Relaxed point defects in Cd2SnSiP4 (I-4)

Each is one defect in a periodic cell, named by the atoms that it adds and removes. Nearby atoms may have rearranged, and its site needn't be the most stable one. Unless it was free, the lattice is the bulk crystal's, which may come from another functional.

P in place of one Sn atom (Cd12P25Si6Sn5, charge -1), loosely relaxed in r2SCAN:
48
Lattice="2.905 -8.7151 -5.5242 2.905 8.7151 -5.5242 8.7151 -2.905 5.5242" pbc="T T T"
Cd 5.734 -2.826 -8.278
Si 8.646 0.015 -8.234
Cd 5.653 2.792 -8.169
P 4.22 -4.509 -6.996
P 7.271 -1.223 -6.915
P 4.34 1.039 -6.879
Cd 3.015 2.793 -5.658
Cd 8.738 -2.915 -5.632
Sn 5.777 -5.801 -5.501
Cd 2.966 -2.785 -5.543
Cd 8.665 2.863 -5.537
Sn 5.781 5.801 -5.532
P 6.677 -0.581 -4.783
P 7.113 -4.221 -4.066
P 12.862 -4.19 -4.075
P 10.309 -1.565 -4.095
P 4.743 -1.438 -4.121
P 7.046 1.501 -4.061
P 4.479 -7.362 -4.016
P 4.44 4.26 -4.037
Cd 2.955 0.036 -2.859
Cd 8.713 -5.785 -2.767
Si 5.81 -2.916 -2.752
Si 5.726 2.876 -2.805
Si 11.637 -2.796 -2.745
Cd 8.738 -0.02 -2.709
P 7.134 4.133 -1.557
P 10.282 -10.002 -1.492
P 7.143 -7.413 -1.486
P 4.436 -4.215 -1.504
P 10.275 -4.161 -1.509
P 1.368 -1.587 -1.542
P 4.446 1.611 -1.457
P 10.339 1.608 -1.474
P 7.114 -1.627 -1.421
Sn 8.728 -8.689 0.006
Sn 8.714 -2.916 0.016
Cd 0.018 -0.009 -0.013
Cd 5.772 -0.009 0.039
Sn 8.728 2.903 -0.032
P 10.003 -1.294 1.449
P 10.062 -7.098 1.467
P 7.393 -4.5 1.467
P 4.119 -1.325 1.517
P 7.417 1.343 1.465
Si 8.723 -5.809 2.738
Cd 5.794 -2.892 2.746
Si 8.705 0.007 2.75

P in place of one Sn atom (Cd12P25Si6Sn5, charge -3), loosely relaxed in r2SCAN:
48
Lattice="2.905 -8.7151 -5.5242 2.905 8.7151 -5.5242 8.7151 -2.905 5.5242" pbc="T T T"
Cd 5.814 0.003 -11.016
Cd 5.849 -2.807 -8.396
Cd 5.704 2.704 -8.19
P 7.285 -1.084 -7.224
P 4.239 -4.417 -7.039
P 4.326 0.974 -6.936
Cd 8.484 -2.642 -5.673
Cd 3.048 2.704 -5.655
Sn 5.772 -5.725 -5.523
Cd 3.047 -2.699 -5.466
Sn 5.841 5.744 -5.539
Cd 8.55 2.594 -5.423
P 6.174 -0.334 -4.816
P 10.275 -1.556 -4.175
P 4.579 -7.38 -4.091
P 7.091 -4.15 -4.07
P 12.821 -4.185 -4.088
P 4.495 4.197 -4.082
P 4.61 -1.449 -3.791
P 7.033 1.381 -3.722
Si 5.866 -8.834 -2.917
Cd 8.679 -5.757 -2.771
Si 11.581 -2.781 -2.804
Si 11.655 2.865 -2.761
Si 5.77 -2.973 -2.655
Cd 8.858 -0.07 -2.666
Cd 2.86 0.069 -2.684
Si 5.799 2.957 -2.738
P 7.135 -7.453 -1.562
P 10.313 -9.986 -1.505
P 10.285 -4.175 -1.508
P 7.204 -1.688 -1.46
P 1.337 -1.634 -1.455
P 4.473 -4.371 -1.419
P 10.385 1.601 -1.411
P 4.453 1.701 -1.441
P 7.074 4.288 -1.449
Cd 5.893 0.033 -0.13
Sn 8.702 2.947 -0.067
Sn 8.734 -8.662 -0.033
Sn 8.708 -2.975 0.048
P 4.335 -1.351 1.318
P 7.416 1.375 1.447
P 10.103 -7.116 1.47
P 7.383 -4.604 1.471
P 9.992 -1.306 1.472
Cd 5.826 -2.928 2.738
Si 8.719 0.057 2.745

P in place of one Sn atom (Cd12P25Si6Sn5, charge -2, atomic moments summing to 0.5 μB), loosely relaxed in r2SCAN:
48
Lattice="2.905 -8.7151 -5.5242 2.905 8.7151 -5.5242 8.7151 -2.905 5.5242" pbc="T T T"
Cd 5.792 -2.795 -8.321
Si 8.711 -0.067 -8.34
Cd 5.688 2.735 -8.166
P 7.327 -1.195 -7.063
P 4.231 -4.466 -7.018
P 4.332 1.012 -6.877
Cd 3.022 2.776 -5.658
Cd 8.663 -2.808 -5.639
Cd 2.917 -8.716 -5.517
Sn 5.774 -5.769 -5.512
Cd 2.995 -2.765 -5.499
Cd 8.618 2.741 -5.487
Sn 5.814 5.78 -5.535
P 6.443 -0.482 -4.815
P 4.531 -7.38 -4.051
P 7.094 -4.187 -4.069
P 12.849 -4.181 -4.074
P 10.308 -1.556 -4.108
P 4.456 4.254 -4.06
P 4.656 -1.455 -3.96
P 7.009 1.488 -3.92
Cd 8.686 -5.77 -2.769
Cd 2.901 0.051 -2.774
Si 5.753 2.943 -2.773
Si 11.635 2.877 -2.772
Si 5.782 -2.941 -2.707
Si 11.618 -2.797 -2.748
Cd 8.733 -0.049 -2.733
P 10.299 -9.992 -1.5
P 7.139 -7.441 -1.52
P 4.453 -4.288 -1.462
P 10.278 -4.177 -1.502
P 1.344 -1.615 -1.499
P 10.33 1.594 -1.464
P 4.45 1.663 -1.459
P 7.118 4.212 -1.501
P 7.155 -1.665 -1.437
Cd 5.841 0.025 -0.061
Sn 8.732 -8.679 -0.009
Sn 8.716 -2.943 0.032
Sn 8.724 2.926 -0.042
P 4.244 -1.328 1.403
P 10.083 -7.121 1.483
P 7.396 -4.551 1.466
P 9.998 -1.295 1.459
P 7.414 1.367 1.458
Cd 5.816 -2.906 2.732
Si 8.71 0.034 2.745

P in place of one Sn atom (Cd24P49Si12Sn11, charge +1), relaxed in r2SCAN:
96
Lattice="-8.7151 -8.7151 -5.5242 8.7151 -8.7151 -5.5242 5.8101 -5.8101 11.0483" pbc="T T T"
P 1.586 -16.073 -9.568
Cd 0.023 -14.531 -8.221
P -4.21 -12.916 -6.977
P 1.592 -12.888 -6.981
P 1.425 -18.581 -6.832
Cd 2.886 -20.313 -5.519
P 0.002 -17.426 -5.534
Cd 2.886 -14.556 -5.538
Cd -2.86 -14.535 -5.512
Sn 0.016 -11.575 -5.526
Sn 5.8 -11.631 -5.532
Cd -2.949 -8.719 -5.466
P 1.153 -16.01 -4.222
P 4.541 -19.004 -4.076
P -1.284 -13.163 -4.054
P 4.5 -13.213 -4.052
P 1.315 -9.989 -4.061
P -1.281 -7.362 -4.069
P 7.124 -10.071 -4.045
P -4.601 -10.035 -3.957
P 4.612 -7.365 -3.972
Cd 2.894 -17.443 -2.834
Si -0.053 -14.583 -2.824
Si 5.804 -14.533 -2.766
Cd -2.904 -11.595 -2.754
Cd 2.896 -11.613 -2.795
Si 0.012 -8.676 -2.77
Cd -2.884 -5.787 -2.779
Cd 2.925 -5.8 -2.75
Cd 8.699 -11.601 -2.692
Si 5.876 -8.769 -2.711
Si -5.874 -8.644 -2.701
P 1.34 -13.307 -1.577
P 4.5 -21.623 -1.491
P -1.35 -15.834 -1.489
P 4.457 -15.847 -1.52
P 7.128 -13.25 -1.46
P -1.304 -9.994 -1.5
P 4.471 -10.009 -1.476
P -4.458 -7.404 -1.482
P 1.335 -7.393 -1.472
P -1.314 -4.187 -1.478
P 7.295 -7.556 -1.309
Cd 0.018 -11.659 -0.066
Sn 2.951 -20.326 0.009
Cd 0.009 -17.414 0.009
Cd 5.793 -17.438 0
Sn -2.913 -14.511 -0.002
Sn 2.924 -14.525 -0.027
Sn 8.717 -14.544 -0.004
Cd 5.838 -11.58 -0.011
Sn -2.875 -8.708 -0.012
Sn 2.889 -8.71 -0.003
Cd 0.012 -5.78 0.022
Sn 2.905 -2.903 0.021
P 7.575 -10.13 1.306
P 4.223 -18.775 1.535
P 1.638 -16.088 1.476
P 7.415 -16.101 1.48
P -1.59 -12.951 1.46
P 10.021 -12.957 1.463
P 4.222 -12.936 1.459
P 1.609 -10.32 1.45
P -1.605 -7.132 1.477
P 4.18 -7.115 1.453
P 1.597 -4.436 1.527
Si -2.885 -11.618 2.745
Si 8.794 -11.549 2.709
Cd 0.013 -8.722 2.745
Cd 5.828 -8.685 2.684
Si 2.914 -17.42 2.782
Si 8.728 -17.414 2.762
Cd 0.021 -14.514 2.763
Cd 5.822 -14.511 2.771
Cd 11.641 -14.528 2.76
Si 2.918 -11.621 2.752
Si 2.902 -5.791 2.767
P 10.05 -16.112 4.049
P 7.42 -12.83 3.979
P -1.576 -10.313 4.033
P 4.277 -10.304 3.983
P 1.587 -7.106 4.036
P 4.227 -4.488 4.043
P 4.219 -16.105 4.069
P 1.59 -12.9 4.061
P 10.084 -10.297 4.053
Cd 8.758 -14.451 5.524
Sn -0.005 -11.598 5.519
Sn 5.826 -11.594 5.498
Cd 2.931 -8.723 5.499
P 1.3 -10.032 6.994
P 7.117 -10.042 7.001
P 4.529 -7.389 6.992
Si 5.828 -8.706 8.285
P 7.166 -7.419 9.566
Cd 5.817 -5.819 11.038

P in place of one Sn atom (Cd24P49Si12Sn11, atomic moments summing to 0.5 μB), relaxed in r2SCAN:
96
Lattice="-8.7151 -8.7151 -5.5242 8.7151 -8.7151 -5.5242 5.8101 -5.8101 11.0483" pbc="T T T"
P 1.6 -16.086 -9.57
Cd 0.005 -14.546 -8.238
P -4.218 -12.92 -6.982
P 1.584 -12.901 -6.988
P 1.473 -18.589 -6.901
Cd -2.862 -14.555 -5.532
Cd 2.875 -14.564 -5.521
Sn -5.808 -11.619 -5.509
Sn 0.003 -11.598 -5.524
Sn 5.8 -11.624 -5.524
Cd -2.923 -8.716 -5.497
P 1.17 -15.958 -4.17
P 4.521 -19.003 -4.062
P 4.501 -13.208 -4.051
P -1.288 -7.367 -4.056
P -1.293 -13.178 -4.049
P 7.102 -10.052 -4.042
P -4.553 -10.036 -4.008
P 1.296 -10.018 -4.046
P 4.559 -7.37 -4.008
Cd 2.86 -17.433 -2.827
Si -0.02 -14.564 -2.807
Si 5.802 -14.525 -2.76
Cd -2.908 -11.606 -2.757
Cd 2.904 -11.614 -2.772
Si 0.003 -8.689 -2.761
Cd -2.896 -5.793 -2.767
Cd 2.912 -5.799 -2.757
Cd 8.707 -11.575 -2.699
Si -5.847 -8.687 -2.727
Si 5.852 -8.72 -2.724
P 4.488 -21.621 -1.48
P -1.342 -15.818 -1.486
P 4.452 -15.837 -1.514
P 1.333 -13.272 -1.528
P 7.128 -13.236 -1.466
P -1.32 -9.995 -1.485
P 4.479 -10.001 -1.476
P -4.468 -7.41 -1.485
P 1.329 -7.4 -1.47
P -1.321 -4.188 -1.474
P 7.245 -7.521 -1.379
Sn 2.918 -20.325 0.007
Cd 0.001 -17.417 -0.001
Cd 5.786 -17.433 -0.005
Sn -2.913 -14.509 -0.004
Sn 2.916 -14.521 -0.017
Sn 8.713 -14.529 0
Cd 0.008 -11.641 -0.036
Cd 5.849 -11.569 0.013
Cd 11.57 -11.575 -0.011
Sn -2.897 -8.707 -0.002
Sn 2.898 -8.708 -0.001
P 8.71 -8.708 -0.001
Cd 0.009 -5.783 0.023
Cd -0.001 -0.004 0
P 7.531 -10.187 1.395
P 4.207 -18.771 1.514
P 1.624 -16.089 1.476
P 7.415 -16.103 1.473
P -1.606 -12.946 1.473
P 4.214 -12.935 1.463
P 10.003 -12.947 1.476
P 1.607 -10.302 1.463
P -1.612 -7.131 1.481
P 4.185 -7.121 1.466
P 1.599 -4.44 1.521
Si 8.729 -11.576 2.737
Cd 5.836 -8.701 2.704
Si 2.905 -17.424 2.774
Si 8.717 -17.419 2.765
Cd 0.009 -14.517 2.764
Cd 5.817 -14.514 2.765
Cd 11.624 -14.518 2.76
Si -2.901 -11.613 2.756
Si 2.912 -11.618 2.754
Cd 0.005 -8.716 2.756
Si 2.903 -5.792 2.768
P 10.046 -16.122 4.047
P 7.404 -12.884 4.027
P -1.578 -10.319 4.041
P 4.261 -10.312 4.004
P 10.054 -10.313 4.049
P 1.582 -7.1 4.044
P 4.227 -16.118 4.053
P 1.585 -12.904 4.054
P 4.216 -4.488 4.053
Cd 8.736 -14.492 5.535
Sn -0.004 -11.61 5.524
Sn 5.818 -11.607 5.508
Cd 2.921 -8.722 5.507
P 1.294 -10.034 6.998
P 7.104 -10.038 7.001
P 4.519 -7.38 6.997
Si 5.815 -8.704 8.287
P 7.152 -7.419 9.569

P in place of one Sn atom (Cd12P25Si6Sn5, charge +1), loosely relaxed in HSE06:
48
Lattice="2.905 -8.7151 -5.5242 2.905 8.7151 -5.5242 8.7151 -2.905 5.5242" pbc="T T T"
Cd 5.802 -2.889 -8.213
Si 8.651 0.053 -8.209
Cd 5.835 2.905 -8.225
P 4.229 -4.532 -6.988
P 7.256 -1.179 -6.799
P 4.403 1.157 -6.829
Sn 5.801 -5.823 -5.531
Cd 2.927 -2.887 -5.518
Cd 8.758 -2.925 -5.485
P 5.817 -0.005 -5.539
Cd 2.922 2.896 -5.509
P 4.668 -1.412 -4.222
P 6.951 1.441 -4.236
P 7.103 -4.251 -4.051
P 12.938 -4.281 -4.061
P 4.497 -7.368 -4.028
P 10.439 -1.595 -3.997
P 4.507 4.269 -4.032
Cd 8.725 -5.821 -2.765
Si 5.865 -2.835 -2.82
Cd 2.914 0.015 -2.832
Cd 8.699 -0.022 -2.842
Si 5.746 2.84 -2.807
Cd 8.706 5.799 -2.766
Si 11.698 -2.982 -2.71
P 10.287 -10.026 -1.491
P 7.153 -7.417 -1.45
P 10.284 -4.212 -1.468
P 4.483 -4.094 -1.53
P 1.34 -1.596 -1.528
P 7.138 -1.561 -1.476
P 4.457 1.566 -1.471
P 10.281 1.57 -1.527
P 7.13 4.133 -1.535
Cd 5.765 -5.801 -0.058
Sn 8.754 -8.72 -0.002
Sn 2.884 -2.872 -0.014
Sn 8.693 -2.907 -0.025
Cd 0.013 -0.006 -0.014
Sn 8.716 2.866 -0.028
Cd 5.763 -0.025 0.074
P 7.405 -4.498 1.449
P 10.038 -7.154 1.501
P 9.981 -1.337 1.451
P 7.431 1.322 1.479
P 4.095 -1.334 1.571
Si 8.71 -5.819 2.74
Si 8.712 -0.013 2.761

P in place of one Sn atom (Cd12P25Si6Sn5, atomic moments summing to 0.5 μB), loosely relaxed in HSE06:
48
Lattice="2.905 -8.7151 -5.5242 2.905 8.7151 -5.5242 8.7151 -2.905 5.5242" pbc="T T T"
Cd 5.823 -2.861 -8.212
Si 8.688 0.007 -8.24
Cd 5.822 2.891 -8.238
P 4.237 -4.522 -6.993
P 7.306 -1.177 -6.867
P 4.346 1.209 -6.892
Sn 5.809 -5.824 -5.534
Cd 2.943 -2.881 -5.498
Cd 8.713 -2.892 -5.513
P 5.793 -0.007 -5.537
Cd 2.925 2.894 -5.525
Cd 8.671 2.878 -5.537
P 6.956 1.473 -4.193
P 4.64 -1.485 -4.136
P 4.523 -7.381 -4.03
P 12.918 -4.256 -4.044
P 7.093 -4.248 -4.048
P 10.385 -1.581 -4.027
P 4.51 4.27 -4.033
Cd 8.726 -5.812 -2.765
Si 5.819 -2.877 -2.788
Cd 2.93 -0.01 -2.816
Cd 8.675 -0.006 -2.841
Si 5.774 2.859 -2.807
Si 11.616 2.89 -2.773
Cd 8.71 5.796 -2.769
Si 11.67 -2.924 -2.72
P 10.29 -10.023 -1.482
P 7.152 -7.417 -1.468
P 4.483 -4.164 -1.488
P 10.298 -4.207 -1.469
P 1.333 -1.605 -1.507
P 7.147 -1.598 -1.485
P 4.469 1.583 -1.482
P 10.269 1.58 -1.513
P 7.122 4.163 -1.511
Sn 8.733 -8.716 -0.007
Sn 2.897 -2.892 -0.016
Sn 8.705 -2.913 -0.02
Cd 0.012 -0.007 0.005
Cd 5.798 -0.019 0.024
Sn 8.712 2.892 -0.022
P 10.025 -7.152 1.49
P 7.418 -4.501 1.458
P 4.154 -1.336 1.509
P 9.991 -1.342 1.464
P 7.438 1.325 1.478
Si 8.719 -0.012 2.765

P in place of one Sn atom (Cd12P25Si6Sn5, charge -1), relaxed in HSE06:
48
Lattice="2.905 -8.7151 -5.5242 2.905 8.7151 -5.5242 8.7151 -2.905 5.5242" pbc="T T T"
Cd 5.727 -2.828 -8.278
Si 8.646 0.016 -8.232
Cd 5.646 2.787 -8.173
P 4.222 -4.517 -6.993
P 7.258 -1.211 -6.912
P 4.354 1.026 -6.871
Cd 3.016 2.784 -5.663
Cd 8.731 -2.912 -5.64
Cd 2.967 -2.779 -5.552
Sn 5.781 -5.803 -5.501
Cd 8.661 2.862 -5.534
Sn 5.782 5.797 -5.535
P 6.683 -0.586 -4.783
P 7.108 -4.218 -4.069
P 12.849 -4.19 -4.073
P 10.305 -1.569 -4.105
P 4.749 -1.433 -4.123
P 7.041 1.488 -4.054
P 4.484 -7.36 -4.016
P 4.442 4.261 -4.044
Cd 2.957 0.037 -2.852
Cd 8.715 -5.781 -2.766
Si 5.808 -2.911 -2.753
Si 5.727 2.878 -2.807
Si 11.642 -2.779 -2.744
Cd 8.747 -0.023 -2.706
P 7.136 4.128 -1.554
P 10.277 -9.996 -1.484
P 7.144 -7.415 -1.484
P 4.433 -4.215 -1.505
P 10.278 -4.146 -1.514
P 1.37 -1.593 -1.537
P 4.448 1.615 -1.455
P 10.339 1.614 -1.468
P 7.119 -1.628 -1.426
Sn 8.724 -8.686 0.01
Sn 8.714 -2.915 0.012
Cd 0.014 -0.011 -0.009
Cd 5.773 -0.012 0.041
Sn 8.728 2.901 -0.033
P 10.002 -1.298 1.445
P 10.059 -7.095 1.461
P 7.399 -4.495 1.464
P 4.112 -1.331 1.516
P 7.425 1.344 1.467
Si 8.723 -5.808 2.737
Cd 5.794 -2.893 2.748
Si 8.707 0.001 2.751

P in place of one Sn atom (Cd12P25Si6Sn5, charge -2, atomic moments summing to 0.5 μB), loosely relaxed in HSE06:
48
Lattice="2.905 -8.7151 -5.5242 2.905 8.7151 -5.5242 8.7151 -2.905 5.5242" pbc="T T T"
Cd 5.819 -0.002 -11.04
Cd 5.789 -2.798 -8.331
Si 8.71 -0.073 -8.343
Cd 5.681 2.731 -8.177
P 7.311 -1.187 -7.076
P 4.235 -4.47 -7.018
P 4.342 1.005 -6.877
Cd 3.02 2.766 -5.665
Cd 8.651 -2.796 -5.647
Sn 5.777 -5.766 -5.51
Cd 3.001 -2.753 -5.505
Cd 8.612 2.737 -5.483
Sn 5.816 5.774 -5.54
P 6.457 -0.486 -4.787
P 4.536 -7.378 -4.053
P 7.093 -4.183 -4.069
P 12.835 -4.179 -4.075
P 10.307 -1.56 -4.118
P 4.462 4.247 -4.071
P 4.66 -1.443 -3.949
P 7.005 1.482 -3.902
Cd 8.688 -5.772 -2.765
Cd 2.902 0.055 -2.761
Si 5.755 2.948 -2.766
Si 5.779 -2.942 -2.704
Si 11.621 -2.78 -2.748
Cd 8.743 -0.054 -2.728
P 10.29 -9.989 -1.494
P 7.135 -7.445 -1.522
P 4.447 -4.294 -1.466
P 10.28 -4.163 -1.505
P 1.348 -1.622 -1.494
P 10.331 1.6 -1.46
P 4.451 1.669 -1.452
P 7.12 4.214 -1.494
P 7.159 -1.668 -1.442
Cd 5.844 0.023 -0.059
Sn 8.726 -8.677 -0.009
Sn 8.713 -2.946 0.034
Sn 8.724 2.926 -0.046
P 4.239 -1.334 1.395
P 10.077 -7.117 1.469
P 7.4 -4.552 1.465
P 9.996 -1.299 1.456
P 7.425 1.367 1.458
Cd 5.814 -2.908 2.73
Si 8.712 0.029 2.749
Si 8.733 -5.837 2.751

P in place of one Sn atom (Cd12P25Si6Sn5, charge -3), relaxed in HSE06:
48
Lattice="2.905 -8.7151 -5.5242 2.905 8.7151 -5.5242 8.7151 -2.905 5.5242" pbc="T T T"
Cd 5.811 0.005 -11.016
Cd 5.856 -2.793 -8.395
Cd 5.702 2.693 -8.204
P 7.294 -1.07 -7.237
P 4.245 -4.418 -7.039
P 4.313 0.984 -6.947
Cd 8.481 -2.629 -5.678
Cd 3.045 2.709 -5.653
Sn 5.775 -5.723 -5.526
Cd 3.059 -2.688 -5.46
Sn 5.843 5.736 -5.544
Cd 8.54 2.576 -5.423
P 6.167 -0.343 -4.791
P 10.274 -1.553 -4.183
P 4.589 -7.382 -4.096
P 12.813 -4.181 -4.087
P 7.086 -4.148 -4.074
P 4.5 4.196 -4.087
P 4.609 -1.444 -3.757
P 7.019 1.37 -3.707
Si 5.88 -8.839 -2.927
Cd 8.681 -5.755 -2.771
Si 11.576 -2.77 -2.807
Si 11.654 2.86 -2.761
Cd 8.85 -0.075 -2.667
Cd 2.855 0.072 -2.661
Si 5.808 2.966 -2.734
Si 5.768 -2.985 -2.645
P 7.139 -7.456 -1.563
P 10.305 -9.981 -1.505
P 10.286 -4.166 -1.505
P 7.207 -1.696 -1.463
P 4.466 -4.385 -1.418
P 1.333 -1.647 -1.446
P 10.377 1.605 -1.408
P 4.458 1.713 -1.442
P 7.081 4.291 -1.439
Cd 5.898 0.038 -0.14
Sn 8.707 2.947 -0.07
Sn 8.732 -8.661 -0.032
Sn 8.707 -2.979 0.052
P 4.337 -1.358 1.299
P 7.426 1.377 1.442
P 10.097 -7.115 1.459
P 7.388 -4.61 1.467
P 9.992 -1.313 1.473
Cd 5.826 -2.93 2.729
Si 8.72 0.054 2.745
